Relaxed point defects in PLa2Te2K (P-3m1)

Each is one defect in a periodic cell, named by the atoms that it adds and removes. Nearby atoms may have rearranged, and its site needn't be the most stable one. Unless it was free, the lattice is the bulk crystal's, which may come from another functional.

Te in place of one P atom (K24La48P23Te49, charge +1), relaxed in r2SCAN+rVV10:
144
Lattice="6.7457 -11.6839 11.7268 -13.4914 0 11.7268 -8.9942 -15.5785 0" pbc="T T T"
P -6.741 -11.677 0.001
P -4.497 -7.788 0.001
P -2.252 -3.901 -0.002
Te 0 0.001 0.001
La -6.735 -9.061 1.68
La -4.522 -5.208 1.673
La -8.995 -12.82 1.767
La -2.388 -1.379 1.765
Te -11.232 -14.288 3.527
Te -6.763 -14.286 3.536
Te -2.265 -6.481 3.539
Te -0.003 -2.584 3.531
Te -4.505 -10.382 3.551
Te -8.995 -10.301 3.6
Te -6.755 -6.484 3.551
Te -4.573 -2.633 3.6
K -0.041 -7.767 5.836
K -6.748 -19.477 5.87
K -13.493 -15.569 5.868
K -8.997 -15.582 5.87
K -4.494 -15.569 5.87
K -11.24 -11.688 5.864
K -6.742 -11.684 5.875
K -2.25 -11.682 5.863
K -4.509 -7.786 5.864
K -8.999 -7.745 5.892
K -6.786 -3.91 5.894
K -2.253 -3.895 5.87
Te 2.177 -9.046 8.125
Te -9.003 -20.76 8.176
Te -4.495 -20.773 8.181
Te -15.742 -16.87 8.182
Te -11.245 -16.873 8.172
Te -6.745 -16.874 8.176
Te -2.244 -16.877 8.174
Te -13.479 -12.977 8.176
Te -8.993 -12.985 8.174
Te -4.497 -12.976 8.177
Te 0.001 -12.976 8.18
Te -11.24 -9.097 8.177
Te -6.753 -9.085 8.176
Te -2.264 -9.08 8.175
Te -9.009 -5.187 8.198
Te -4.504 -5.193 8.175
La -2.248 -22.059 10.045
La -6.767 -22.038 10.044
La -13.482 -18.176 10.036
La -8.997 -18.162 10.045
La -4.499 -18.164 10.038
La -0.005 -18.168 10.036
La -11.234 -14.282 10.048
La -6.742 -14.278 10.043
La -2.261 -14.28 10.037
La 2.24 -14.284 10.041
La -8.992 -10.393 10.047
La -4.509 -10.384 10.046
La -0.041 -10.378 10.044
La 4.357 -10.306 9.956
La -6.739 -6.497 10.044
La -2.256 -6.484 10.045
La -15.702 -14.278 10.051
La -13.484 -10.389 10.053
La -11.231 -6.527 10.055
La -8.981 -2.595 10.055
P -4.502 -23.362 11.724
P -15.734 -19.475 11.728
P -11.243 -19.47 11.726
P -6.748 -19.466 11.724
P -2.246 -19.47 11.723
P -17.98 -15.576 11.733
P -13.485 -15.58 11.729
P -8.99 -15.573 11.726
P -4.497 -15.577 11.726
P -0.005 -15.575 11.723
P -15.736 -11.686 11.732
P -11.243 -11.685 11.729
P -6.75 -11.688 11.728
P -2.256 -11.682 11.726
P 2.239 -11.685 11.722
P -13.495 -7.79 11.73
P -8.993 -7.795 11.731
P -4.498 -7.791 11.727
P -0.003 -7.786 11.723
P -11.24 -3.901 11.729
La -6.76 -24.667 13.401
La -13.483 -20.778 13.408
La -9 -20.765 13.408
La -4.509 -20.736 13.396
La -15.701 -16.885 13.41
La -11.231 -16.877 13.409
La -6.748 -16.868 13.408
La -2.258 -16.873 13.403
La -17.98 -12.978 13.414
La -13.48 -12.981 13.417
La -8.998 -12.984 13.412
La -4.507 -12.98 13.407
La -0.04 -12.983 13.404
La -15.734 -9.093 13.419
La -11.242 -9.098 13.417
La -6.742 -9.1 13.41
La -2.254 -9.082 13.413
La -13.491 -5.202 13.407
La -8.972 -5.224 13.408
La -20.097 -16.957 13.498
Te -11.236 -22.069 15.278
Te -6.731 -22.074 15.256
Te -17.918 -18.216 15.328
Te -13.476 -18.182 15.279
Te -8.987 -18.177 15.278
Te -4.501 -18.167 15.277
Te -15.741 -14.285 15.274
Te -11.244 -14.285 15.277
Te -6.747 -14.277 15.281
Te -2.263 -14.284 15.278
Te -13.497 -10.385 15.28
Te -8.996 -10.387 15.278
Te -4.492 -10.388 15.28
Te 0.001 -10.391 15.272
Te -11.246 -6.487 15.27
Te -6.737 -6.501 15.277
K -13.487 -23.367 17.583
K -8.954 -23.35 17.56
K -15.7 -19.494 17.617
K -11.231 -19.474 17.59
K -6.742 -19.516 17.562
K -13.491 -15.58 17.591
K -8.998 -15.577 17.58
K -4.5 -15.574 17.59
K -11.247 -11.693 17.583
K -6.743 -11.68 17.583
K -2.247 -11.692 17.585
K -8.993 -7.784 17.583
Te -15.736 -24.678 19.921
Te -11.169 -24.627 19.855
Te -13.475 -20.78 19.913
Te -8.985 -20.777 19.903
Te -6.745 -16.959 19.854
Te -11.236 -16.878 19.903
Te -8.978 -12.976 19.918
Te -4.507 -12.973 19.926
La -13.351 -25.884 21.69
La -6.744 -14.438 21.686
La -11.218 -22.051 21.781
La -9.006 -18.201 21.772
